Relaxed structures from a DFT study of perovskite CaTiO3 with 1 Ga for Ti and 1 F for O in 8 formula units; lowest arrangement found, stress-free

They can include metastable forms, forms that only their symmetry keeps from distorting, and reference structures, such as a clean host or a free molecule. Many lattices were held, and may come from another functional. Learned potentials proposed many of the starting structures, and made any amorphous part.

A crystal, started in the perovskite structure (8 Ca, 1 F, 1 Ga, 23 O and 7 Ti atoms), relaxed in PBEsol with the lattice free:
40
Lattice="7.6029 -0.0779 0.0037 -0.0779 7.6712 0.0092 0.0037 0.0092 7.5732" pbc="T T T"
Ca 3.676 0.198 0.029
Ca 3.577 3.979 0.021
Ca 7.386 3.999 0.044
O 5.437 5.314 0.011
O 3.771 2.193 1.573
O 1.537 3.796 1.58
O 7.538 5.984 1.596
O 5.297 7.6 1.608
Ti 1.895 1.945 1.904
Ti 5.713 1.884 1.91
Ti 5.644 5.732 1.894
Ti 1.863 5.785 1.89
O 2.227 -0.02 2.212
O 7.576 1.506 2.214
O 5.977 3.759 2.198
O 3.75 5.379 2.194
O 5.29 1.633 3.789
O 2.088 2.286 3.804
Ca 0.097 3.691 3.758
Ca 3.982 3.684 3.795
O 1.481 5.531 3.784
O 5.86 6.05 3.784
Ca 3.898 7.404 3.764
Ca 0.121 7.505 3.791
F 2.272 0.009 5.304
O -0.009 1.557 5.366
O 5.984 3.754 5.377
O 3.754 5.392 5.377
Ti 5.716 1.895 5.671
Ti 1.861 2.054 5.738
Ga 1.83 5.655 5.695
Ti 5.636 5.749 5.702
O 3.757 2.194 6.002
O 7.538 6.033 5.98
O 5.292 7.611 5.996
O 1.488 3.79 6.057
Ca 7.404 0.057 7.567
O 1.664 1.474 7.556
O 6.054 2.069 7.576
O 2.222 5.996 7.581

A crystal, started in the perovskite structure (8 Ca, 1 F, 1 Ga, 23 O and 7 Ti atoms), relaxed in r2SCAN+rVV10 with the lattice free:
40
Lattice="7.6092 -0.0676 0.0026 -0.0676 7.6682 0.0086 0.0026 0.0086 7.5857" pbc="T T T"
Ca 3.682 0.177 0.023
Ca 3.593 3.976 0.016
Ca 7.408 3.999 0.04
O 5.451 5.34 0.008
O 3.781 2.199 1.58
O 1.55 3.801 1.59
O 7.553 5.994 1.608
O 5.318 7.611 1.614
Ti 1.895 1.929 1.91
Ti 5.709 1.884 1.906
Ti 5.654 5.727 1.899
Ti 1.864 5.77 1.894
O 2.226 -0.012 2.211
O 7.588 1.526 2.209
O 5.984 3.774 2.193
O 3.761 5.392 2.188
O 5.311 1.648 3.794
O 2.098 2.271 3.811
Ca 0.094 3.694 3.766
Ca 3.973 3.695 3.799
O 1.508 5.532 3.793
O 5.869 6.052 3.789
Ca 3.9 7.417 3.776
Ca 0.122 7.508 3.799
F 2.266 0.005 5.331
O -0.003 1.563 5.38
O 5.99 3.769 5.391
O 3.76 5.407 5.396
Ti 5.709 1.891 5.684
Ti 1.857 2.052 5.744
Ga 1.838 5.657 5.705
Ti 5.651 5.738 5.704
O 3.766 2.195 6.005
O 7.556 6.037 5.976
O 5.311 7.622 5.994
O 1.502 3.792 6.053
Ca 7.418 0.057 7.579
O 1.672 1.485 7.568
O 6.058 2.082 7.586
O 2.211 5.993 7.591

A crystal, started in the perovskite structure (8 Ca, 1 F, 1 Ga, 23 O and 7 Ti atoms), relaxed in LDA with the lattice free:
40
Lattice="7.5314 -0.0865 0.0037 -0.0867 7.5825 0.0093 0.0037 0.0093 7.4983" pbc="T T T"
Ca 3.635 0.183 0.026
Ca 3.523 3.933 0.016
Ca 7.312 3.949 0.043
O 5.375 5.249 0.01
O 3.74 2.184 1.547
O 1.515 3.762 1.561
O -0.068 6.014 1.57
O 5.234 7.521 1.582
Ti 5.636 1.839 1.88
Ti 1.869 1.884 1.891
Ti 5.584 5.634 1.88
Ti 1.825 5.683 1.871
O 2.219 -0.01 2.2
O 7.508 1.486 2.206
O 5.927 3.726 2.187
O 3.71 5.315 2.182
Ca 0.096 3.614 3.722
O 1.453 5.461 3.749
O 5.802 6.003 3.746
Ca 3.854 7.295 3.73
O 5.228 1.613 3.752
O 2.079 2.264 3.77
Ca 3.945 3.627 3.755
Ca 0.123 7.411 3.754
F 2.258 0.01 5.247
O -0.008 1.542 5.3
O 5.928 3.722 5.312
O 3.71 5.332 5.313
Ti 5.638 1.838 5.62
Ga 1.804 5.592 5.64
Ti 5.586 5.64 5.633
Ti 1.831 2.021 5.679
O 5.319 -0.052 5.938
O -0.067 6.056 5.919
O 3.725 2.173 5.956
O 1.468 3.749 6.007
Ca 7.313 0.049 7.491
O 1.644 1.443 7.485
O 6.014 2.057 7.501
O 2.201 5.928 7.504
